Relaxed crystal structures

Cs2MnI4 (P21/m), relaxed in r2SCAN+U+rVV10:
{"group": "P2_1/m", "cell": {"a": 7.732, "b": 8.198, "c": 10.94, "beta": 110.38}, "sites": [["Cs", "2e", 0.1847, 0.25, 0.4049], ["Cs", "2e", 0.3069, 0.25, 0.9674], ["Mn", "2e", 0.6854, 0.25, 0.778], ["I", "2e", 0.854, 0.25, 0.0436], ["I", "2e", 0.9167, 0.25, 0.6425], ["I", "4f", 0.4569, 0.5096, 0.7128]]}

Cs3MnI5 (I4/mcm), relaxed in r2SCAN+U+rVV10:
{"group": "I4/mcm", "cell": {"a": 10.031, "c": 16.562}, "sites": [["Cs", "4a", 0, 0, 0.25], ["Cs", "8h", 0.6512, 0.1512, 0], ["Mn", "4b", 0, 0.5, 0.25], ["I", "4c", 0, 0, 0], ["I", "16l", 0.1524, 0.6524, 0.1522]]}

Cs3MnI6 (P21/c), relaxed in r2SCAN+U+rVV10:
{"group": "P2_1/n", "cell": {"a": 7.411, "b": 9.76, "c": 13.045, "beta": 87.38}, "sites": [["Mn", "2a", 0, 0, 0], ["Cs", "2d", 0, 0, 0.5], ["Cs", "4e", 0.5555, 0.9074, 0.2623], ["I", "4e", 0.0606, 0.0344, 0.2189], ["I", "4e", 0.6439, 0.1234, 0.0227], ["I", "4e", 0.1, 0.2834, 0.9567]]}

Cs3ScI6 (P21/c), no spin, relaxed in r2SCAN+U+rVV10:
{"group": "P2_1/n", "cell": {"a": 8.218, "b": 9.459, "c": 12.543, "beta": 90.98}, "sites": [["Sc", "2a", 0, 0, 0], ["Cs", "2d", 0, 0, 0.5], ["Cs", "4e", 0.5475, 0.906, 0.2586], ["I", "4e", 0.1065, 0.0312, 0.219], ["I", "4e", 0.6999, 0.1489, 0.0435], ["I", "4e", 0.1441, 0.2713, 0.9457]]}

Rb7Mn2I11 (R3), relaxed in r2SCAN+U+rVV10:
{"group": "R3", "cell": {"a": 13.735, "c": 33.967}, "sites": [["Mn", "3a", 0, 0, 0.98], ["Mn", "3a", 0, 0, 0.2441], ["Mn", "3a", 0, 0, 0.5003], ["Mn", "3a", 0, 0, 0.7567], ["Rb", "3a", 0, 0, 0.3734], ["Rb", "3a", 0, 0, 0.6279], ["Rb", "9b", 0.6218, 0.0093, 0.1304], ["Rb", "9b", 0.3773, -0.0064, 0.8722], ["Rb", "9b", 0.7073, 0.6653, 0.0449], ["Rb", "9b", 0.2879, 0.3364, 0.9533], ["I", "3a", 0, 0, 0.0593], ["I", "9b", 0.1993, 0.0354, 0.9507], ["I", "9b", 0.9714, 0.8142, 0.1963], ["I", "9b", 0.0313, 0.1906, 0.2988], ["I", "9b", 0.194, 0.0425, 0.4487], ["I", "9b", 0.811, 0.9638, 0.5507], ["I", "9b", 0.9791, 0.8073, 0.7017], ["I", "9b", 0.0268, 0.1863, 0.8026]]}

Rb7Mn2I11 (P1), relaxed in r2SCAN+U+rVV10:
{"group": "P1", "cell": {"a": 9.924, "b": 18.548, "c": 9.656, "alpha": 90.89, "beta": 90.5, "gamma": 88.19}, "sites": [["Mn", "1a", 0.996, 0.977, 0.969], ["Mn", "1a", 0.016, 0.4753, -0.0503], ["Mn", "1a", 0.533, 0.2127, 0.4328], ["Mn", "1a", 0.4958, 0.7461, 0.5036], ["Rb", "1a", 0.2535, 0.5539, 0.3153], ["Rb", "1a", 0.7633, 0.4077, 0.5641], ["Rb", "1a", 0.7238, 0.9125, 0.7212], ["Rb", "1a", 0.6431, 0.3478, 0.0792], ["Rb", "1a", 0.5899, 0.9366, 0.233], ["Rb", "1a", 0.2711, 0.3283, 0.7155], ["Rb", "1a", 0.2456, 0.8115, 0.8793], ["Rb", "1a", 0.9141, 0.1592, 0.6711], ["Rb", "1a", 0.8809, 0.6509, 0.6732], ["Rb", "1a", 0.4214, 0.0865, 0.8082], ["Rb", "1a", 0.388, 0.5746, 0.7854], ["Rb", "1a", 0.7461, 0.6566, 0.1449], ["Rb", "1a", 0.1445, 0.2914, 0.2306], ["Rb", "1a", 0.1137, 0.8592, 0.3576], ["I", "1a", 0.2374, -0.0109, 0.0999], ["I", "1a", 0.7764, 0.0645, 0.9943], ["I", "1a", 0.0619, 0.974, 0.6949], ["I", "1a", 0.9044, 0.8432, 0.0313], ["I", "1a", 0.301, 0.4362, 0.0178], ["I", "1a", 0.7278, 0.5122, 0.8824], ["I", "1a", 0.0841, 0.6309, 0.9935], ["I", "1a", 0.9651, 0.3202, -0.1012], ["I", "1a", 0.9334, 0.4688, 0.2355], ["I", "1a", 0.0844, 0.4888, 0.651], ["I", "1a", 0.4401, 0.3704, 0.4058], ["I", "1a", 0.6436, 0.0678, 0.4996], ["I", "1a", 0.5954, 0.2524, 0.7308], ["I", "1a", 0.453, 0.1857, 0.15], ["I", "1a", 0.8096, 0.2481, 0.3545], ["I", "1a", 0.2535, 0.1687, 0.5164], ["I", "1a", 0.411, 0.8933, 0.5579], ["I", "1a", 0.5845, 0.5956, 0.4634], ["I", "1a", 0.5781, 0.7388, 0.8038], ["I", "1a", 0.4177, 0.7574, 0.2108], ["I", "1a", 0.7783, 0.7922, 0.4333], ["I", "1a", 0.2133, 0.7044, 0.5641]]}

Rb7Mn2I11 (C2), relaxed in r2SCAN+U+rVV10:
{"group": "C2", "cell": {"a": 24.083, "b": 13.691, "c": 13.882, "beta": 125.57}, "sites": [["Mn", "4c", 0.8767, 0.9855, 0.1358], ["Mn", "4c", 0.379, 0.0044, 0.6397], ["Rb", "2b", 0, 0.4956, 0.5], ["Rb", "2b", 0, 0.8866, 0.5], ["Rb", "4c", 0.7473, 0.0134, 0.2411], ["Rb", "4c", 0.8148, 0.8224, 0.6215], ["Rb", "4c", 0.308, 0.8297, 0.1273], ["Rb", "4c", 0.2493, 0.1261, 0.2616], ["Rb", "4c", 0.9402, 0.6952, 0.1236], ["Rb", "4c", 0.4323, 0.6974, 0.6249], ["I", "4c", 0.8396, 0.8251, 0.212], ["I", "4c", 0.854, 0.9119, 0.9245], ["I", "4c", 0.9063, 0.1224, 0.3237], ["I", "4c", 0.0182, 0.9513, 0.2584], ["I", "4c", 0.7423, 0.0811, 0.989], ["I", "4c", 0.4137, 0.1769, 0.5494], ["I", "4c", 0.339, 0.8337, 0.7117], ["I", "4c", 0.3426, 0.8958, 0.4182], ["I", "4c", 0.4039, 0.124, 0.8332], ["I", "4c", 0.5219, 0.9337, 0.7727], ["I", "4c", 0.232, 0.0727, 0.4941]]}

Rb7Mn2I11 (C2/c), relaxed in r2SCAN+U+rVV10:
{"group": "C2/c", "cell": {"a": 27.594, "b": 27.4, "c": 9.818, "beta": 89.75}, "sites": [["Mn", "8f", 0.8735, 0.1363, 0.9999], ["Mn", "8f", 0.1252, 0.3744, 0.0019], ["Rb", "4e", 0, 0.625, 0.25], ["Rb", "4e", 0, 0.4354, 0.25], ["Rb", "8f", 0.2528, 0.3797, 0.255], ["Rb", "8f", 0.2466, 0.1838, 0.2404], ["Rb", "8f", 0.8484, 0.0342, 0.3981], ["Rb", "8f", 0.0927, 0.2788, 0.3696], ["Rb", "8f", 0.0907, 0.7859, 0.3748], ["Rb", "8f", 0.3441, 0.031, 0.3687], ["I", "8f", 0.8134, 0.2148, 0.9286], ["I", "8f", 0.9641, 0.1777, 0.9507], ["I", "8f", 0.7933, 0.0683, 0.0719], ["I", "8f", 0.884, 0.1536, 0.2871], ["I", "8f", 0.8791, 0.0842, 0.7383], ["I", "8f", 0.1836, 0.2881, 0.0723], ["I", "8f", 0.0678, 0.4624, 0.9337], ["I", "8f", 0.216, 0.4317, 0.9444], ["I", "8f", 0.0356, 0.3197, 0.0575], ["I", "8f", 0.1284, 0.4066, 0.2914], ["I", "8f", 0.1238, 0.3426, 0.7143]]}

Rb7Mn2I11 (C2/c), relaxed in r2SCAN+U:
{"group": "C2/c", "cell": {"a": 28.247, "b": 27.75, "c": 9.966, "beta": 89.73}, "sites": [["Mn", "8f", 0.8705, 0.1362, 0.9961], ["Mn", "8f", 0.1241, 0.3735, 0.0016], ["Rb", "4e", 0, 0.6261, 0.25], ["Rb", "4e", 0, 0.4352, 0.25], ["Rb", "8f", 0.2497, 0.3775, 0.2564], ["Rb", "8f", 0.248, 0.1842, 0.2392], ["Rb", "8f", 0.843, 0.0341, 0.3963], ["Rb", "8f", 0.0922, 0.2777, 0.3701], ["Rb", "8f", 0.0885, 0.7889, 0.3834], ["Rb", "8f", 0.3458, 0.0309, 0.3675], ["I", "8f", 0.8129, 0.2148, 0.93], ["I", "8f", 0.9599, 0.1761, 0.9453], ["I", "8f", 0.7909, 0.0694, 0.0694], ["I", "8f", 0.8816, 0.1517, 0.2802], ["I", "8f", 0.8737, 0.0845, 0.7378], ["I", "8f", 0.1815, 0.2875, 0.0711], ["I", "8f", 0.0677, 0.461, 0.9342], ["I", "8f", 0.2134, 0.4305, 0.9467], ["I", "8f", 0.036, 0.3191, 0.0574], ["I", "8f", 0.1269, 0.4056, 0.2884], ["I", "8f", 0.123, 0.3425, 0.7181]]}

Rb7Mn2I11 (Cc), relaxed in r2SCAN+U+rVV10:
{"group": "Cc", "cell": {"a": 19.546, "b": 27.328, "c": 17.184, "beta": 125.85}, "sites": [["Mn", "4a", 0.9827, 0.0037, 0.9515], ["Mn", "4a", 0.2528, 0.749, 0.4903], ["Mn", "4a", 0.258, 0.2493, 0.4945], ["Mn", "4a", 0.4938, 0.0014, -0.0179], ["Rb", "4a", 0.9708, 0.1546, 0.052], ["Rb", "4a", 0.7796, 0.909, 0.925], ["Rb", "4a", 0.2578, 0.749, 0.7431], ["Rb", "4a", 0.5047, 0.6936, 0.7452], ["Rb", "4a", 0.2197, 0.9095, 0.5468], ["Rb", "4a", 0.0368, 0.6547, 0.4304], ["Rb", "4a", 0.258, 0.2514, 0.7437], ["Rb", "4a", 0.5059, 0.188, 0.7415], ["Rb", "4a", 0.2155, 0.4061, 0.5467], ["Rb", "4a", 0.0457, 0.153, 0.4349], ["Rb", "4a", 0.4924, 0.0024, 0.234], ["Rb", "4a", 0.7527, 0.9414, 0.2394], ["Rb", "4a", 0.4661, 0.1565, 0.0436], ["Rb", "4a", 0.2943, 0.9058, 0.9401], ["I", "4a", 0.8951, 0.0256, 0.0265], ["I", "4a", 0.1396, 0.9685, 0.0673], ["I", "4a", 0.8825, 0.9401, 0.8042], ["I", "4a", 0.9818, 0.089, 0.868], ["I", "4a", 0.2779, 0.662, 0.6056], ["I", "4a", 0.2301, 0.8332, 0.3773], ["I", "4a", 0.3725, 0.8056, 0.6667], ["I", "4a", 0.1349, 0.6928, 0.3124], ["I", "4a", 0.1114, 0.7816, 0.4993], ["I", "4a", 0.4024, 0.7101, 0.4899], ["I", "4a", 0.2786, 0.1636, 0.6047], ["I", "4a", 0.2343, 0.3391, 0.3774], ["I", "4a", 0.3751, 0.3064, 0.6702], ["I", "4a", 0.1375, 0.1923, 0.309], ["I", "4a", 0.113, 0.2811, 0.4937], ["I", "4a", 0.3992, 0.2191, 0.4878], ["I", "4a", 0.5277, 0.9142, 0.1072], ["I", "4a", 0.4764, 0.0863, 0.8717], ["I", "4a", 0.6188, 0.0557, 0.1668], ["I", "4a", 0.3766, 0.9405, 0.8094], ["I", "4a", 0.3547, 0.0329, -0.0116], ["I", "4a", 0.6416, 0.968, 0.9814]]}

Rb7Mn2I11 (Pc), relaxed in r2SCAN+U+rVV10:
{"group": "Pc", "cell": {"a": 9.758, "b": 27.181, "c": 17.235, "beta": 126.01}, "sites": [["Mn", "2a", 0.962, 0.0019, 0.9625], ["Mn", "2a", 0.5349, 0.7545, 0.5116], ["Mn", "2a", 0.5384, 0.2441, 0.514], ["Mn", "2a", 0.0344, 0.5007, 0.0121], ["Rb", "2a", 0.959, 0.1518, 0.0629], ["Rb", "2a", 0.567, 0.9213, 0.967], ["Rb", "2a", 0.562, 0.7587, 0.7724], ["Rb", "2a", 0.0396, 0.6928, 0.7577], ["Rb", "2a", 0.4635, 0.9131, 0.5652], ["Rb", "2a", 0.1048, 0.6576, 0.4565], ["Rb", "2a", 0.52, 0.2478, 0.7577], ["Rb", "2a", 0.0309, 0.1895, 0.7711], ["Rb", "2a", 0.4646, 0.4038, 0.5692], ["Rb", "2a", 0.0945, 0.1527, 0.4454], ["Rb", "2a", 0.0339, 0.5024, 0.2624], ["Rb", "2a", 0.5357, 0.4378, 0.2624], ["Rb", "2a", 0.9687, 0.6595, 0.0726], ["Rb", "2a", 0.6027, 0.4044, 0.9541], ["I", "2a", 0.8739, 0.0219, 0.0843], ["I", "2a", 0.2839, 0.9657, 0.0561], ["I", "2a", 0.7354, 0.9347, 0.8296], ["I", "2a", 0.9709, 0.0856, 0.8813], ["I", "2a", 0.5866, 0.667, 0.6306], ["I", "2a", 0.4818, 0.8414, 0.3956], ["I", "2a", 0.7792, 0.8107, 0.6867], ["I", "2a", 0.2934, 0.6963, 0.3365], ["I", "2a", 0.2569, 0.7861, 0.525], ["I", "2a", 0.8158, 0.7203, 0.5031], ["I", "2a", 0.5734, 0.1615, 0.6265], ["I", "2a", 0.4975, 0.3302, 0.398], ["I", "2a", 0.7687, 0.3038, 0.6906], ["I", "2a", 0.3041, 0.1858, 0.3311], ["I", "2a", 0.2422, 0.2793, 0.5088], ["I", "2a", 0.8375, 0.2074, 0.52], ["I", "2a", 0.0822, 0.413, 0.13], ["I", "2a", 0.9881, 0.5877, 0.8959], ["I", "2a", 0.2724, 0.5572, 0.1897], ["I", "2a", 0.7969, 0.4435, 0.8358], ["I", "2a", 0.7474, 0.5334, 0.0155], ["I", "2a", 0.3219, 0.4674, 1.0097]]}
